Relaxed point defects in Y2I2Cl (C2/m)

Each is one defect in a periodic cell, named by the atoms that it adds and removes. Nearby atoms may have rearranged, and its site needn't be the most stable one. Unless it was free, the lattice is the bulk crystal's, which may come from another functional.

One Y vacancy (Cl10I20Y19, charge -3), relaxed in r2SCAN+rVV10:
49
Lattice="7.2713 0 -8.6639 -2.3673 -9.962 -8.9151 -2.3673 9.962 -8.9151" pbc="T T T"
I 2.872 -3.996 -20.514
I 2.886 0.014 -20.54
I 2.876 4.019 -20.52
Cl -0.241 -0.034 -18.979
Y -1.979 -1.951 -17.851
Y -1.972 1.948 -17.858
Y 2.134 0.004 -17.566
Y 2.129 -3.997 -17.541
Y 2.131 3.998 -17.545
Cl 0.431 -5.922 -16.453
Cl 0.427 5.919 -16.467
Cl 0.527 -1.983 -16.434
Cl 0.531 1.982 -16.444
Y 4.952 -2.019 -16.033
Y 4.946 2.011 -16.018
Y 4.92 -6.126 -15.93
Y 4.912 6.118 -15.918
I -2.676 -1.986 -14.905
I -2.67 1.965 -14.918
I 3.014 -3.985 -14.585
I 3.029 -0.009 -14.591
I 3.004 3.98 -14.584
I 2.935 -7.963 -14.523
I 2.913 7.949 -14.508
I -0.437 -4.019 -11.972
I -0.405 0.005 -11.989
I -0.442 4.027 -11.967
I -0.505 -8.028 -11.907
I -0.51 8.029 -11.901
I 5.268 -1.952 -11.558
I 5.273 1.964 -11.566
Y -2.384 -1.993 -10.63
Y -2.388 2.006 -10.617
Y -2.403 -6.011 -10.503
Y -2.403 6.02 -10.492
Cl 2.083 -6.037 -10.099
Cl 2.067 -2.004 -10.054
Cl 2.065 2.022 -10.069
Cl 2.076 6.035 -10.098
Y 0.414 -4.053 -9.006
Y 0.44 0.002 -9.009
Y 0.413 4.05 -9.002
Y 4.511 -1.938 -8.551
Y 4.511 1.951 -8.561
Cl 2.788 0.028 -7.485
I -0.362 -3.999 -6.034
I -0.359 -0.016 -6.047
I -0.36 3.988 -6.035
Y -0.056 0.001 -1.251

One Y vacancy (Cl10I20Y19, charge -1, atomic moments summing to 1.2 μB), relaxed in r2SCAN+rVV10:
49
Lattice="7.2713 0 -8.6639 -2.3673 -9.962 -8.9151 -2.3673 9.962 -8.9151" pbc="T T T"
Y 2.554 0.002 -24.871
I 2.852 -4.005 -20.498
I 2.792 0.006 -20.508
I 2.846 4.014 -20.498
Cl -0.327 0 -18.954
Y -1.964 -1.976 -17.884
Y -1.965 1.973 -17.881
Y 2.106 -3.976 -17.501
Y 2.117 0.004 -17.486
Y 2.108 3.983 -17.505
Cl 0.476 -5.884 -16.353
Cl 0.454 -1.997 -16.414
Cl 0.449 2.003 -16.41
Cl 0.479 5.908 -16.348
Y 4.934 -5.964 -15.957
Y 4.936 5.965 -15.962
Y 4.862 -1.961 -15.925
Y 4.861 1.957 -15.934
I -2.705 -1.997 -14.904
I -2.708 1.99 -14.898
I 2.996 -7.942 -14.551
I 3.008 7.949 -14.552
I 2.991 -3.974 -14.521
I 2.922 0.003 -14.489
I 2.994 3.977 -14.528
I -0.452 -7.963 -11.953
I -0.445 7.967 -11.957
I -0.488 -3.973 -11.932
I -0.483 3.969 -11.932
I 5.3 -1.957 -11.613
I -0.415 -0.003 -11.572
I 5.295 1.971 -11.611
Y -2.395 -5.971 -10.539
Y -2.465 -1.969 -10.541
Y -2.463 1.971 -10.546
Y -2.393 5.976 -10.547
Cl 2.055 -6.023 -10.063
Cl 2.179 -2.298 -10.119
Cl 2.162 2.273 -10.092
Cl 2.059 6.022 -10.073
Y 0.503 -4.034 -8.99
Y 0.503 4.04 -8.991
Y 4.431 -1.989 -8.627
Y 4.431 1.989 -8.622
Cl 2.995 -0.004 -7.624
I -0.266 -0.004 -6.436
I -0.338 -3.949 -6.039
I -0.34 3.925 -6.044
Y -0.011 0.001 -1.63

One Y vacancy (Cl10I20Y19, charge -2, atomic moments summing to 0.5 μB), loosely relaxed in r2SCAN+rVV10:
49
Lattice="7.2713 0 -8.6639 -2.3673 -9.962 -8.9151 -2.3673 9.962 -8.9151" pbc="T T T"
I 2.866 -4.009 -20.519
I 2.884 0.015 -20.547
I 2.866 4.034 -20.521
Cl -0.233 -0.022 -18.992
Y -1.947 1.924 -17.864
Y -1.952 -1.934 -17.847
Y 2.149 -0.002 -17.57
Y 2.134 -3.959 -17.55
Y 2.135 3.964 -17.546
Cl 0.43 5.89 -16.45
Cl 0.431 -5.882 -16.448
Cl 0.53 -1.974 -16.435
Cl 0.534 1.97 -16.446
Y 4.955 -2.008 -16.043
Y 4.956 2.003 -16.031
Y 4.927 -6.12 -15.907
Y 4.92 6.109 -15.891
I -2.672 -1.984 -14.914
I -2.666 1.961 -14.932
I 2.928 -7.976 -14.555
I 3.023 -3.974 -14.587
I 3.046 -0.006 -14.597
I 3.02 3.968 -14.581
I 2.914 7.96 -14.532
I -0.439 -4.037 -11.969
I -0.395 0.005 -12.001
I -0.452 4.045 -11.968
I -0.52 -8.014 -11.887
I -0.526 8.012 -11.872
I 5.252 -1.914 -11.501
I 5.251 1.932 -11.514
Y -2.383 -1.993 -10.651
Y -2.386 2.005 -10.641
Y -2.42 -6.011 -10.495
Y -2.424 6.019 -10.483
Cl 2.059 -6.045 -10.086
Cl 2.058 -2.038 -10.059
Cl 2.056 2.043 -10.07
Cl 2.058 6.047 -10.095
Y 0.395 -4.041 -9.011
Y 0.435 0.002 -9.038
Y 0.396 4.044 -9.009
Y 4.457 -2.082 -8.523
Y 4.455 2.098 -8.539
Cl 2.844 0.005 -7.561
I -0.32 -0.013 -6.07
I -0.359 -3.984 -6.036
I -0.356 3.971 -6.034
Y 0.014 0.005 -1.213

One I vacancy (Cl10I19Y20, charge +1), relaxed in r2SCAN+rVV10:
49
Lattice="7.2713 0 -8.6639 -2.3673 -9.962 -8.9151 -2.3673 9.962 -8.9151" pbc="T T T"
Y 2.559 -0.009 -24.804
I 2.854 -3.997 -20.486
I 2.84 0.008 -20.51
I 2.858 4.02 -20.504
Cl -0.312 -0.006 -18.976
Y -1.95 -1.989 -17.878
Y -1.941 1.981 -17.879
Y 2.11 -3.978 -17.498
Y 2.103 0.004 -17.542
Y 2.111 3.984 -17.514
Cl 0.473 -5.968 -16.426
Cl 0.496 -1.96 -16.41
Cl 0.496 1.971 -16.417
Cl 0.476 5.965 -16.429
Y 4.923 -2.028 -16.063
Y 4.916 2.037 -16.056
Y 4.939 -5.965 -15.907
Y 4.936 5.959 -15.916
I -2.684 -2.03 -14.893
I -2.68 2.01 -14.897
I 3.186 0 -14.562
I 2.971 -7.965 -14.521
I 2.995 -3.969 -14.542
I 2.986 3.97 -14.548
I 2.969 7.961 -14.518
I -0.439 -0.003 -12.044
I -0.445 4.012 -11.959
I -0.46 -7.984 -11.931
I -0.448 -4.012 -11.947
I -0.461 7.987 -11.936
I 5.265 -1.96 -11.571
I 5.261 1.977 -11.558
Y -2.4 -1.992 -10.636
Y -2.396 2.003 -10.636
Y -2.398 -5.983 -10.518
Y -2.393 5.992 -10.525
Cl 2.064 -6.003 -10.06
Cl 2.106 -2.025 -10.106
Cl 2.1 2.02 -10.108
Cl 2.065 5.994 -10.05
Y 0.496 -0.003 -9.149
Y 0.45 -4.002 -8.996
Y 0.443 4.002 -8.997
Y 4.466 -1.985 -8.562
Y 4.457 1.987 -8.557
Cl 2.641 0.008 -7.439
I -0.317 -3.866 -6.016
I -0.317 3.861 -6.014
Y -0.022 0.001 -1.577

One I vacancy (Cl10I19Y20, charge -1), loosely relaxed in r2SCAN+rVV10:
49
Lattice="7.2713 0 -8.6639 -2.3673 -9.962 -8.9151 -2.3673 9.962 -8.9151" pbc="T T T"
Y 2.57 -0.006 -24.867
I 2.835 0.013 -20.553
I 2.86 -4.001 -20.502
I 2.863 4.026 -20.508
Cl -0.312 -0.003 -19
Y -1.946 -1.999 -17.912
Y -1.94 1.996 -17.909
Y 2.133 0 -17.564
Y 2.142 -3.96 -17.502
Y 2.155 3.959 -17.499
Cl 0.482 -5.949 -16.433
Cl 0.482 -1.972 -16.436
Cl 0.486 1.972 -16.432
Cl 0.484 5.95 -16.444
Y 5.011 -1.853 -16.007
Y 5.018 1.842 -16.001
Y 4.951 -5.946 -15.934
Y 4.948 5.945 -15.933
I -2.685 -2.013 -14.928
I -2.684 1.998 -14.931
I 3.038 0 -14.55
I 3.004 -7.958 -14.544
I 3.024 -3.944 -14.55
I 3.02 3.95 -14.548
I 2.998 7.957 -14.54
I -0.469 -7.983 -11.957
I -0.438 -4.006 -11.98
I -0.44 0.006 -11.962
I -0.44 4.007 -11.969
I -0.469 7.982 -11.96
I 5.24 -1.967 -11.573
I 5.238 1.985 -11.568
Y -2.404 -1.988 -10.601
Y -2.405 1.995 -10.59
Y -2.396 -5.976 -10.527
Y -2.398 5.986 -10.529
Cl 2.073 -5.988 -10.062
Cl 2.071 5.973 -10.064
Cl 2.062 -1.96 -10.038
Cl 2.061 1.958 -10.036
Y 0.425 -3.966 -9.012
Y 0.417 3.959 -9.002
Y 0.321 0.005 -8.914
Y 4.447 -1.978 -8.573
Y 4.445 1.978 -8.57
Cl 2.724 0 -7.395
I -0.306 -3.881 -6.034
I -0.317 3.878 -6.021
Y -0.038 0.002 -1.627

One Cl vacancy (Cl9I20Y20, charge +1), loosely relaxed in r2SCAN+rVV10:
49
Lattice="7.2713 0 -8.6639 -2.3673 -9.962 -8.9151 -2.3673 9.962 -8.9151" pbc="T T T"
Y 2.588 -0.003 -24.856
I 2.832 -3.961 -20.483
I 2.831 3.973 -20.479
I 2.65 0.002 -20.341
Y -2.042 -2.111 -17.918
Y -2.037 2.093 -17.914
Y 2.101 -3.98 -17.509
Y 2.099 3.975 -17.504
Y 2.408 -0.002 -17.372
Cl 0.447 -1.769 -16.782
Cl 0.455 1.771 -16.778
Cl 0.485 -5.982 -16.431
Cl 0.483 5.986 -16.428
Y 4.916 -5.952 -15.931
Y 4.979 -2.03 -15.885
Y 4.977 2.014 -15.887
Y 4.921 5.946 -15.924
I -2.66 -2.003 -14.929
I -2.652 1.987 -14.928
I 3.002 -7.975 -14.552
I 2.924 -3.956 -14.551
I 3.004 7.968 -14.552
I 2.931 3.95 -14.549
I 3.021 -0.005 -14.446
I -0.383 -7.978 -11.946
I -0.454 -3.975 -11.942
I -0.503 -0.003 -11.936
I -0.466 3.971 -11.941
I -0.382 7.973 -11.947
I 5.259 -1.995 -11.57
I 5.255 2 -11.573
Y -2.413 -5.943 -10.56
Y -2.398 -2.012 -10.521
Y -2.403 2.006 -10.521
Y -2.41 5.945 -10.545
Cl 2.018 -5.932 -10.055
Cl 2.068 -1.986 -10.078
Cl 2.064 1.975 -10.08
Cl 2.023 5.924 -10.066
Y 0.425 -3.944 -8.974
Y 0.434 -0.007 -8.975
Y 0.428 3.941 -8.974
Y 4.49 -1.997 -8.602
Y 4.488 1.992 -8.604
Cl 2.867 0.001 -7.53
I -0.299 -4.025 -5.977
I -0.27 -0.012 -5.993
I -0.298 4 -5.978
Y 0.017 -0.001 -1.649

One interstitial Y atom (Cl10I20Y21, charge +3), relaxed in r2SCAN+rVV10:
51
Lattice="7.2713 0 -8.6639 -2.3673 -9.962 -8.9151 -2.3673 9.962 -8.9151" pbc="T T T"
Y 2.618 0.033 -24.913
I 2.954 3.988 -20.595
I 2.858 -3.98 -20.517
I 2.856 0.009 -20.527
Cl -0.28 -0.054 -18.994
Y -1.876 2.007 -17.996
Y -1.86 -1.996 -17.854
Y 2.191 3.9 -17.658
Y 2.179 -3.984 -17.525
Y 2.137 -0.044 -17.529
Cl 0.548 5.985 -16.608
Cl 0.546 2.02 -16.51
Cl 0.515 -5.933 -16.411
Cl 0.516 -2.027 -16.408
Y 5.007 -5.998 -16.026
Y 5.012 -1.974 -16.025
Y 4.992 1.95 -16
Y 4.954 5.977 -15.982
I -2.609 1.974 -15.002
I -2.72 -1.996 -14.927
I 3.042 -7.965 -14.588
I 3.15 -3.982 -14.578
I 3.048 -0.003 -14.582
I 2.92 3.998 -14.511
I 2.911 7.965 -14.51
Y 0.595 5.977 -13.995
I -0.45 -3.987 -12.095
I -0.406 -7.968 -12.031
I -0.412 -0.004 -12.036
I -0.358 3.915 -12.009
I -0.353 8.035 -12.001
I 5.325 -1.982 -11.682
I 5.224 1.994 -11.622
Y -2.373 -5.984 -10.649
Y -2.372 -1.983 -10.649
Y -2.381 1.939 -10.604
Y -2.368 5.978 -10.573
Cl 2.12 -2.027 -10.154
Cl 2.12 -5.949 -10.144
Cl 2.088 2.043 -10.089
Cl 2.068 5.974 -10.111
Y 0.367 -3.985 -9.173
Y 0.49 -0.016 -9.088
Y 0.507 3.987 -8.945
Y 4.554 -1.91 -8.746
Y 4.505 2.043 -8.62
Cl 2.914 -0.019 -7.61
I -0.227 -0.002 -6.089
I -0.109 -3.995 -6.014
I -0.352 3.973 -6.017
Y -0.012 0.057 -1.688

One interstitial Y atom (Cl10I20Y21, charge +2, atomic moments summing to 0.6 μB), relaxed in r2SCAN+rVV10:
51
Lattice="7.2713 0 -8.6639 -2.3673 -9.962 -8.9151 -2.3673 9.962 -8.9151" pbc="T T T"
Y 2.614 0.013 -24.907
I 2.969 4.001 -20.596
I 2.856 -3.981 -20.523
I 2.86 0.016 -20.533
Cl -0.271 -0.043 -18.989
Y -1.878 2.004 -17.991
Y -1.883 -1.998 -17.857
Y 2.204 3.922 -17.655
Y 2.172 -3.984 -17.531
Y 2.141 -0.028 -17.535
Cl 0.525 5.981 -16.627
Cl 0.543 2.033 -16.511
Cl 0.514 -5.942 -16.417
Cl 0.516 -2.02 -16.416
Y 5.006 -6.001 -16.028
Y 5.007 -1.972 -16.039
Y 4.984 1.972 -16.001
Y 4.949 5.975 -15.977
I -2.61 1.972 -15
I -2.704 -2.006 -14.915
I 3.04 -7.963 -14.588
I 3.138 -3.982 -14.585
I 3.046 -0.004 -14.588
I 2.931 4.004 -14.534
I 2.929 7.956 -14.533
Y 0.525 5.98 -13.985
I -0.447 -3.987 -12.094
I -0.409 -7.958 -12.028
I -0.411 -0.011 -12.034
I -0.342 3.893 -11.97
I -0.342 8.061 -11.964
I 5.34 -1.991 -11.678
I 5.228 1.989 -11.618
Y -2.378 -1.984 -10.651
Y -2.377 -5.983 -10.643
Y -2.374 1.953 -10.6
Y -2.317 5.98 -10.577
Cl 2.122 -5.957 -10.158
Cl 2.124 -2.02 -10.165
Cl 2.097 2.029 -10.08
Cl 2.078 5.974 -10.103
Y 0.378 -3.984 -9.17
Y 0.489 -0.014 -9.083
Y 0.485 3.987 -8.948
Y 4.569 -1.928 -8.74
Y 4.509 2.026 -8.62
Cl 2.91 -0.032 -7.606
I -0.238 -0.001 -6.091
I -0.161 -3.99 -6.043
I -0.339 3.976 -6.006
Y -0.005 0.044 -1.676

One interstitial I atom (Cl10I21Y20, charge +1), loosely relaxed in r2SCAN+rVV10:
51
Lattice="7.2713 0 -8.6639 -2.3673 -9.962 -8.9151 -2.3673 9.962 -8.9151" pbc="T T T"
Y 2.554 0.087 -24.824
I 2.83 -3.935 -20.522
I 2.816 0.031 -20.468
I 2.764 3.973 -20.358
Cl -0.362 0.09 -18.992
Y -1.976 -1.91 -17.941
Y -2.049 2.043 -17.85
Cl 3.089 6.022 -17.563
Y 2.032 -3.946 -17.548
Y 2.056 -0.05 -17.504
Y 1.908 3.663 -17.353
Cl 0.396 -5.912 -16.471
Cl 0.399 -1.978 -16.476
Cl 0.327 1.819 -16.279
Y 4.763 -5.934 -15.92
Y 4.763 -1.958 -15.898
Y 4.914 1.984 -15.882
Y 5.105 6.019 -15.836
I 0.219 6.051 -15.79
I -2.637 -1.893 -14.909
I -2.8 2.112 -14.867
I 2.902 -7.928 -14.51
I 2.766 -3.95 -14.547
I 2.889 0.034 -14.501
I 3.071 3.974 -14.471
I 3.095 8.076 -14.477
I -0.467 3.949 -12.008
I -0.453 8.072 -12.017
I -0.49 -7.905 -11.918
I -0.471 -3.946 -11.864
I -0.503 0.017 -11.9
I 5.176 2.063 -11.561
I 5.13 -1.895 -11.462
Y -2.288 6.02 -10.769
Y -2.453 -5.925 -10.532
Y -2.459 -1.964 -10.516
Y -2.45 2.002 -10.505
Cl 2.008 1.975 -10.062
Cl 1.989 6.007 -10.119
Cl 1.976 -5.926 -9.891
Cl 1.971 -1.954 -9.917
Y 0.387 3.976 -9.014
Y 0.316 0.032 -8.918
Y 0.221 -3.941 -8.847
Y 4.426 2.125 -8.591
Y 4.268 -1.585 -8.462
Cl 2.697 0.245 -7.353
I -0.275 3.965 -5.982
I -0.431 -0.034 -5.942
I -0.741 -3.959 -5.8
Y -0.081 0.07 -1.622

One interstitial I atom (Cl10I21Y20, charge +3), loosely relaxed in r2SCAN+rVV10:
51
Lattice="7.2713 0 -8.6639 -2.3673 -9.962 -8.9151 -2.3673 9.962 -8.9151" pbc="T T T"
Y 2.601 0.176 -24.52
I 2.898 -0.011 -20.555
I 2.871 -3.96 -20.537
I 2.78 3.872 -20.511
Cl -0.246 0.05 -19.057
Y -1.727 -1.924 -17.936
Y -1.884 2.058 -17.92
I 4.897 7.973 -17.585
Y 2.144 -3.975 -17.541
Y 2.155 -0.006 -17.549
Y 2.053 3.922 -17.494
Cl 0.521 -1.977 -16.454
Cl 0.467 -5.946 -16.431
Cl 0.476 1.946 -16.444
Cl 0.41 5.927 -16.353
Y 4.915 -5.926 -15.931
Y 4.909 -1.989 -15.928
Y 4.915 1.944 -15.923
Y 4.906 5.793 -15.609
I -2.6 -2.011 -14.925
I -2.616 2.108 -14.902
I 2.955 -3.969 -14.565
I 2.961 -0.014 -14.567
I 2.93 -7.895 -14.516
I 2.898 3.893 -14.493
I 2.934 7.975 -14.511
I -0.367 -7.876 -12.006
I -0.392 3.91 -11.981
I -0.4 7.966 -11.989
I -0.43 -3.965 -11.929
I -0.423 -0.013 -11.931
I 5.13 -1.968 -11.57
I 5.169 2.095 -11.598
Y -2.434 5.805 -10.895
Y -2.383 -5.926 -10.573
Y -2.378 -1.992 -10.565
Y -2.385 1.946 -10.566
Cl 2.059 -5.926 -10.053
Cl 2.064 1.962 -10.067
Cl 2.078 5.953 -10.091
Cl 2.01 -2.006 -10.043
Y 0.389 -0.01 -8.954
Y 0.477 3.907 -8.995
Y 0.377 -3.976 -8.946
Y 4.255 -2.062 -8.56
Y 4.422 2.075 -8.588
Cl 2.823 0.027 -7.492
I -0.338 -0.021 -5.955
I -0.269 3.89 -5.987
I -0.365 -3.971 -5.94
Y -0.004 0.189 -1.984

One interstitial I atom (Cl10I21Y20, charge -1), loosely relaxed in r2SCAN+rVV10:
51
Lattice="7.2713 0 -8.6639 -2.3673 -9.962 -8.9151 -2.3673 9.962 -8.9151" pbc="T T T"
Y 2.616 0 -24.767
I 2.938 -3.981 -20.463
I 2.993 3.845 -20.53
I 2.886 -0.03 -20.419
Cl -0.283 -0.03 -18.913
Y -1.913 -2.014 -17.863
Y -1.974 1.885 -17.785
Y 2.161 -3.983 -17.485
Y 2.145 0.01 -17.457
Y 2.127 3.982 -17.471
Cl 0.515 -5.957 -16.405
Cl 0.517 -2.003 -16.404
Cl 0.541 1.933 -16.291
Y 4.934 -5.976 -15.921
Y 4.928 -1.991 -15.93
Y 4.982 1.995 -15.874
Y 4.992 5.976 -15.934
I 0.406 5.983 -15.694
I -2.608 -2.007 -14.878
I -2.656 2.004 -14.843
I 3.02 -7.949 -14.469
I 2.936 -3.981 -14.518
I 3.025 -0.012 -14.479
I 3.137 3.938 -14.441
I 3.138 8.016 -14.433
I -0.473 -8.019 -11.92
I -0.322 -3.99 -11.92
I -0.469 0.037 -11.925
I -0.392 3.993 -11.912
I -0.4 7.966 -11.906
I 5.352 -1.831 -11.603
I 5.256 2.033 -11.494
Y -2.384 5.978 -10.553
Y -2.332 -5.961 -10.504
Y -2.331 -2.009 -10.508
Y -2.362 1.988 -10.474
Cl 2.119 5.978 -10.052
Cl 2.003 -6.419 -10.033
Cl 3.494 -3.984 -10.041
Cl 1.967 -1.582 -10.007
Cl 2.086 2.005 -9.999
Y 0.653 -3.988 -9.013
Y 0.457 4.004 -8.958
Y 0.381 0.112 -8.871
Y 4.503 -1.993 -8.549
Y 4.511 1.989 -8.53
Cl 2.913 0.059 -7.383
I -0.239 3.979 -5.973
I -0.52 -3.979 -5.939
I -0.294 -0.021 -5.933
Y 0.006 0.009 -1.533

One interstitial I atom (Cl10I21Y20, charge +2, atomic moments summing to 0.5 μB), loosely relaxed in r2SCAN+rVV10:
51
Lattice="7.2713 0 -8.6639 -2.3673 -9.962 -8.9151 -2.3673 9.962 -8.9151" pbc="T T T"
Y 2.652 0.193 -24.602
I 2.908 -0.023 -20.55
I 2.864 -3.955 -20.525
I 2.776 3.858 -20.512
Cl -0.235 0.068 -19.073
Y -1.701 -1.886 -17.955
Y -1.906 2.052 -17.92
Y 2.165 -0.007 -17.55
Y 2.14 -3.967 -17.532
Y 2.072 3.929 -17.492
Cl 0.526 -1.962 -16.451
Cl 0.477 1.936 -16.458
Cl 0.469 -5.954 -16.435
Cl 0.4 5.912 -16.337
Y 4.918 -5.93 -15.941
Y 4.912 -1.987 -15.941
Y 4.926 1.947 -15.931
Y 4.903 5.77 -15.686
I -2.607 -2.02 -14.925
I -2.612 2.12 -14.899
I 2.958 -3.969 -14.558
I 2.974 -0.017 -14.559
I 2.949 -7.914 -14.528
I 2.909 3.895 -14.491
I 2.956 7.976 -14.519
I -0.375 -7.873 -12.007
I -0.413 3.93 -11.968
I -0.422 7.967 -11.986
I -0.446 -3.962 -11.938
I -0.429 -0.015 -11.939
I 5.138 -1.963 -11.576
I 5.173 2.087 -11.598
Y -2.486 5.787 -10.82
Y -2.393 -5.929 -10.562
Y -2.381 -1.994 -10.552
Y -2.385 1.948 -10.553
Cl 2.062 1.971 -10.06
Cl 2.063 5.952 -10.076
Cl 2.057 -5.916 -10.038
Cl 2.004 -2.021 -10.045
Y 0.391 -0.015 -8.963
Y 0.449 3.911 -8.987
Y 0.366 -3.976 -8.944
I -2.369 7.972 -8.922
Y 4.45 2.07 -8.595
Y 4.233 -2.098 -8.544
Cl 2.837 0.026 -7.506
I -0.332 -0.027 -5.968
I -0.272 3.895 -5.984
I -0.378 -3.957 -5.941
Y -0.001 0.21 -1.907

One interstitial Cl atom (Cl11I20Y20, charge +1), relaxed in r2SCAN+rVV10:
51
Lattice="7.2713 0 -8.6639 -2.3673 -9.962 -8.9151 -2.3673 9.962 -8.9151" pbc="T T T"
Y 2.584 0.016 -24.855
I 2.888 -3.975 -20.521
I 2.872 -0.015 -20.487
I 2.873 3.956 -20.454
Cl -0.29 0.025 -18.992
Y -1.908 -1.959 -17.941
Y -1.994 1.974 -17.885
Cl 3.167 5.982 -17.632
Y 2.129 -3.985 -17.536
Y 2.132 -0.091 -17.514
Y 1.944 3.642 -17.462
Cl 0.476 -5.947 -16.453
Cl 0.476 -2.025 -16.452
Cl 0.365 5.997 -16.393
Cl 0.393 1.817 -16.32
Y 4.915 -5.958 -15.938
Y 4.915 -2.012 -15.932
Y 4.946 1.974 -15.926
Y 5.14 5.977 -15.874
I -2.618 -1.954 -14.918
I -2.731 2.02 -14.898
I 3.012 3.993 -14.582
I 3.019 7.971 -14.587
I 2.993 -7.96 -14.544
I 2.958 -3.984 -14.549
I 2.993 -0.017 -14.536
I -0.454 -7.956 -11.957
I -0.364 3.919 -12.03
I -0.363 8.028 -12.037
I -0.405 -3.982 -11.919
I -0.457 -0.013 -11.947
I 5.242 -1.958 -11.552
I 5.24 2.022 -11.578
Y -2.187 5.977 -10.8
Y -2.38 -5.96 -10.551
Y -2.386 1.977 -10.556
Y -2.383 -2.008 -10.541
Cl 2.041 -1.918 -10.052
Cl 2.078 1.961 -10.071
Cl 2.068 5.97 -10.102
Cl 2.046 -6.055 -10.03
Y 0.375 0.014 -8.963
Y 0.456 3.948 -9.021
Y 0.419 -3.982 -8.942
Y 4.3 -1.648 -8.564
Y 4.5 2.08 -8.602
Cl 2.757 0.168 -7.399
I -0.362 -0.026 -5.98
I -0.251 3.936 -6.002
I -0.38 -3.99 -5.946
Y -0.016 0.017 -1.653

One interstitial Cl atom (Cl11I20Y20, charge -1), loosely relaxed in r2SCAN+rVV10:
51
Lattice="7.2713 0 -8.6639 -2.3673 -9.962 -8.9151 -2.3673 9.962 -8.9151" pbc="T T T"
Y 2.54 -0.029 -24.938
I 2.87 -3.95 -20.47
I 2.876 -0.01 -20.473
I 2.81 3.912 -20.436
Cl -0.287 -0.008 -18.987
Y -1.95 -1.992 -17.953
Y -1.941 1.979 -17.918
Y 2.156 -3.946 -17.483
Y 2.155 -0.028 -17.484
Y 2.121 3.948 -17.525
Cl 0.55 5.866 -16.469
Cl 0.482 -5.942 -16.426
Cl 0.472 -1.99 -16.423
Cl 0.483 1.977 -16.437
Y 4.941 -6.034 -16.002
Y 4.93 2.048 -15.994
Y 4.906 6.009 -16.026
Y 5.208 -1.992 -15.809
I -2.715 -1.997 -14.975
I -2.699 1.827 -14.973
I 3.04 -3.965 -14.566
I 3.029 -0.016 -14.568
I 2.972 7.973 -14.588
I 3.014 -7.968 -14.544
I 3.005 3.995 -14.547
I -0.43 -7.937 -11.952
I -0.455 7.975 -12.008
I -0.454 -3.972 -11.949
I -0.449 -0.007 -11.943
I -0.422 3.952 -11.946
I 5.253 -1.987 -11.629
I 5.167 2.083 -11.518
Y -2.384 -5.961 -10.576
Y -2.381 1.983 -10.566
Y -2.406 5.963 -10.62
Y -2.381 -1.988 -10.463
Cl 2.128 -2 -10.169
Cl 2.035 -5.998 -10.08
Cl 2.031 2.013 -10.063
Cl 2.076 5.982 -10.064
Y 0.425 -3.988 -8.972
Y 0.422 0 -8.967
Y 0.422 4.001 -8.993
Y 4.432 -1.989 -8.647
Y 4.481 2.039 -8.602
Cl 2.919 0.113 -7.545
Cl 0.705 -1.994 -7.277
I -0.341 4.135 -6.045
I -0.395 -4.442 -5.765
I -0.409 0.443 -5.759
Y -0.046 0.024 -1.701

Y in place of one I atom (Cl10I19Y21, charge +2), loosely relaxed in r2SCAN+rVV10:
50
Lattice="7.2713 0 -8.6639 -2.3673 -9.962 -8.9151 -2.3673 9.962 -8.9151" pbc="T T T"
Y 2.545 0.034 -24.778
I 2.826 -3.993 -20.56
I 2.816 0.054 -20.572
I 2.87 4.035 -20.531
Cl -0.35 -0.002 -19.027
Y -1.927 -1.975 -17.858
Y -1.943 2.016 -17.923
Y 2.082 -3.929 -17.57
Y 2.071 0.044 -17.603
Y 2.128 3.956 -17.542
Cl 0.467 1.996 -16.462
Cl 0.506 5.955 -16.469
Cl 0.516 -5.9 -16.449
Cl 0.48 -1.952 -16.443
Y 4.863 -1.901 -16.168
Y 4.949 -5.92 -15.977
Y 4.94 1.895 -15.944
Y 4.953 5.933 -15.947
I -2.707 -2.004 -14.912
I -2.687 2.064 -14.945
I 2.946 -7.925 -14.563
I 3.037 -3.936 -14.618
I 2.967 -0.01 -14.601
I 3.003 3.967 -14.577
I 2.949 7.974 -14.576
I -0.502 -8.012 -12.035
I -0.378 -3.965 -12.009
I -0.422 0.041 -11.986
I -0.394 3.979 -11.961
I -0.399 7.97 -11.99
I 5.31 -1.882 -11.718
I 5.246 1.985 -11.615
Y -2.416 -1.969 -10.792
Y -2.375 -5.925 -10.607
Y -2.396 2.014 -10.587
Y -2.379 5.954 -10.565
Cl 2.064 -5.986 -10.102
Cl 2.036 6.006 -10.086
Cl 2.137 -1.844 -9.968
Cl 2.11 1.858 -9.856
Y 0.49 -3.937 -9.054
Y 0.443 3.963 -9.002
Y 0.249 0.006 -8.935
Y 4.528 -2.046 -8.598
Y 4.545 2.109 -8.59
Cl 2.145 -0.072 -6.879
I -0.277 -3.832 -6.022
I -0.294 3.874 -6.03
Y 0.12 -0.751 -5.404
Y -0.025 0.049 -1.502
